Relaxed structures: Fm-3m LiCl(100) on Fm-3m LiI(110)

6 cells of LiCl(100) on 3 of LiI(110), with [011] along [1-1-2]; the film is strained by +1.7% and −4.1% in the plane and +0.9% along its normal. The learned potential PET-MAD placed the film on the substrate, for up to three pairs of terminations. DFT then relaxed up to 6 Å on each side of the interface, with the rest of the substrate held and the rest of the film rigid, and the same atoms of each slab alone.

The interface (48 Cl, 27 I and 75 Li atoms), relaxed in r2SCAN+rVV10:
150
Lattice="4.2215 5.9701 0 -8.443 5.9701 0 0 0 51.2" pbc="T T F"
I -4.214 2.985 6.714
I 0.007 2.985 6.714
I -4.214 8.955 6.714
Li 0.002 0.009 7.142
Li -4.22 5.979 7.142
Li 0.002 5.98 7.142
Li -2.101 2.995 8.639
Li -6.322 8.965 8.639
Li -2.101 8.965 8.639
I -6.33 5.973 8.923
I -2.108 5.973 8.923
I 2.113 5.973 8.923
I -0.002 2.979 10.968
I -4.223 8.949 10.968
I -0.002 8.949 10.968
Li 0.001 0.003 11.055
Li -4.221 5.973 11.055
Li 0.001 5.973 11.055
Li -2.111 2.985 13.053
Li 2.111 2.985 13.053
I -6.332 5.97 13.053
I -2.111 5.97 13.053
I 2.111 5.97 13.053
Li -2.111 8.955 13.053
Li 0 0 15.163
I -4.221 2.985 15.163
I 0 2.985 15.163
Li -4.221 5.97 15.163
Li 0 5.97 15.163
I -4.221 8.955 15.163
Li -2.111 2.985 17.274
Li 2.111 2.985 17.274
I -6.332 5.97 17.274
I -2.111 5.97 17.274
I 2.111 5.97 17.274
Li -2.111 8.955 17.274
I 0.007 2.984 19.34
Li -8.405 5.963 19.343
Li -4.25 5.978 19.343
Li 0.005 5.97 19.309
I -4.214 8.956 19.334
I 0 8.952 19.334
I 2.162 5.953 21.45
I -2.145 5.965 21.452
Li -6.354 8.91 21.543
Li -2.058 8.997 21.54
Li -2.106 2.972 21.555
I -6.314 5.97 21.557
Li 0.008 5.972 23.131
I -4.202 8.969 23.412
I -0.014 2.993 23.466
I 0.033 8.916 23.467
Li -4.135 6.069 23.556
Li -4.253 11.879 23.553
Cl -3.898 6.302 26.032
Cl -4.402 11.672 26.049
Li -4.144 8.996 26.257
Li -0.543 2.184 26.425
Li -3.52 3.89 26.455
Cl -0.98 4.621 26.603
Cl 1.172 7.448 26.616
Cl -6.512 8.566 26.639
Cl -1.779 9.433 26.644
Li 1.481 5.002 26.73
Li -6.257 6.018 26.679
Li -1.279 7.051 26.723
Cl -0.596 2.027 29.102
Cl -3.453 4.048 29.097
Li -0.997 4.506 29.08
Cl -6.249 6.017 29.106
Li 1.175 7.538 29.089
Li -6.579 8.526 29.092
Cl -4.141 9 29.123
Li -1.7 9.479 29.093
Cl 1.532 5.047 29.155
Li -3.792 6.514 29.242
Cl -1.359 6.993 29.155
Li -4.481 11.494 29.238
Li -0.621 2.037 31.692
Li -3.435 4.027 31.692
Cl -0.973 4.524 31.692
Li 1.49 5.022 31.692
Li -6.25 6.017 31.692
Cl -3.787 6.514 31.692
Li -1.324 7.012 31.692
Cl 1.138 7.509 31.692
Cl -6.601 8.504 31.692
Li -4.139 9.002 31.692
Cl -1.676 9.499 31.692
Cl -4.491 11.489 31.692
Cl -0.621 2.037 34.257
Cl -3.435 4.027 34.257
Li -0.973 4.524 34.257
Cl 1.49 5.022 34.257
Cl -6.25 6.017 34.257
Li -3.787 6.514 34.257
Cl -1.324 7.012 34.257
Li 1.138 7.509 34.257
Li -6.601 8.504 34.257
Cl -4.139 9.002 34.257
Li -1.676 9.499 34.257
Li -4.491 11.489 34.257
Li -0.621 2.037 36.822
Li -3.435 4.027 36.822
Cl -0.973 4.524 36.822
Li 1.49 5.022 36.822
Li -6.25 6.017 36.822
Cl -3.787 6.514 36.822
Li -1.324 7.012 36.822
Cl 1.138 7.509 36.822
Cl -6.601 8.504 36.822
Li -4.139 9.002 36.822
Cl -1.676 9.499 36.822
Cl -4.491 11.489 36.822
Cl -0.621 2.037 39.387
Cl -3.435 4.027 39.387
Li -0.973 4.524 39.387
Cl 1.49 5.022 39.387
Cl -6.25 6.017 39.387
Li -3.787 6.514 39.387
Cl -1.324 7.012 39.387
Li 1.138 7.509 39.387
Li -6.601 8.504 39.387
Cl -4.139 9.002 39.387
Li -1.676 9.499 39.387
Li -4.491 11.489 39.387
Cl -0.973 4.524 41.923
Cl -3.787 6.514 41.923
Cl 1.138 7.509 41.923
Cl -6.602 8.504 41.923
Cl -1.677 9.499 41.923
Cl -4.491 11.489 41.923
Li -0.613 2.043 41.99
Li -3.427 4.033 41.99
Li 1.498 5.028 41.99
Li -6.242 6.023 41.99
Li -1.317 7.018 41.99
Li -4.131 9.008 41.99
Li -0.97 4.529 44.366
Li -3.784 6.519 44.366
Li 1.141 7.514 44.366
Li -6.599 8.509 44.366
Li -1.673 9.504 44.366
Li -4.488 11.494 44.366
Cl -0.619 2.038 44.543
Cl -3.433 4.027 44.543
Cl 1.492 5.023 44.543
Cl -6.247 6.018 44.543
Cl -1.322 7.013 44.543
Cl -4.136 9.003 44.543

The strained slab of Fm-3m LiCl(100) alone (48 Cl and 48 Li atoms), relaxed in r2SCAN+rVV10:
96
Lattice="4.2215 5.9701 0 -8.443 5.9701 0 0 0 32" pbc="T T F"
Cl -0.966 4.513 6.993
Cl -3.781 6.502 6.993
Cl 1.146 7.495 7
Cl -6.593 8.5 6.998
Cl -1.668 9.49 6.995
Cl -4.477 11.483 6.995
Li -0.614 2.036 7.184
Li -3.421 4.04 7.185
Li 1.508 5.026 7.179
Li -6.239 6.014 7.183
Li -1.317 7.007 7.185
Li -4.124 8.998 7.187
Li -0.964 4.519 9.538
Li -3.78 6.507 9.544
Li 1.144 7.499 9.53
Li -6.593 8.499 9.533
Li -1.669 9.496 9.539
Li -4.483 11.487 9.535
Cl -0.613 2.029 9.618
Cl -3.427 4.019 9.616
Cl 1.498 5.012 9.618
Cl -6.241 6.009 9.618
Cl -1.317 7.002 9.617
Cl -4.13 8.996 9.617
Li -0.614 2.029 12.156
Li -3.428 4.019 12.156
Cl -0.965 4.516 12.156
Li 1.497 5.014 12.156
Li -6.242 6.009 12.156
Cl -3.78 6.506 12.156
Li -1.317 7.004 12.156
Cl 1.145 7.501 12.156
Cl -6.594 8.496 12.156
Li -4.132 8.994 12.156
Cl -1.669 9.491 12.156
Cl -4.483 11.481 12.156
Cl -0.614 2.029 14.72
Cl -3.428 4.019 14.72
Li -0.965 4.516 14.72
Cl 1.497 5.014 14.72
Cl -6.242 6.009 14.72
Li -3.78 6.506 14.72
Cl -1.317 7.004 14.72
Li 1.145 7.501 14.72
Li -6.594 8.496 14.72
Cl -4.132 8.994 14.72
Li -1.669 9.491 14.72
Li -4.483 11.481 14.72
Li -0.614 2.029 17.285
Li -3.428 4.019 17.285
Cl -0.965 4.516 17.285
Li 1.497 5.014 17.285
Li -6.242 6.009 17.285
Cl -3.78 6.506 17.285
Li -1.317 7.004 17.285
Cl 1.145 7.501 17.285
Cl -6.594 8.496 17.285
Li -4.132 8.994 17.285
Cl -1.669 9.491 17.285
Cl -4.483 11.481 17.285
Cl -0.614 2.029 19.85
Cl -3.428 4.019 19.85
Li -0.965 4.516 19.85
Cl 1.497 5.014 19.85
Cl -6.242 6.009 19.85
Li -3.78 6.506 19.85
Cl -1.317 7.004 19.85
Li 1.145 7.501 19.85
Li -6.594 8.496 19.85
Cl -4.132 8.994 19.85
Li -1.669 9.491 19.85
Li -4.483 11.481 19.85
Cl -0.966 4.515 22.386
Cl -3.78 6.505 22.386
Cl 1.145 7.501 22.386
Cl -6.595 8.495 22.386
Cl -1.669 9.491 22.386
Cl -4.484 11.48 22.386
Li -0.606 2.035 22.454
Li -3.42 4.025 22.454
Li 1.505 5.02 22.454
Li -6.235 6.015 22.454
Li -1.31 7.01 22.454
Li -4.124 9 22.454
Li -0.963 4.521 24.829
Li -3.777 6.511 24.829
Li 1.148 7.506 24.829
Li -6.591 8.501 24.829
Li -1.666 9.496 24.829
Li -4.481 11.486 24.829
Cl -0.611 2.029 25.007
Cl -3.426 4.019 25.007
Cl 1.5 5.014 25.007
Cl -6.24 6.009 25.007
Cl -1.315 7.004 25.007
Cl -4.129 8.994 25.007
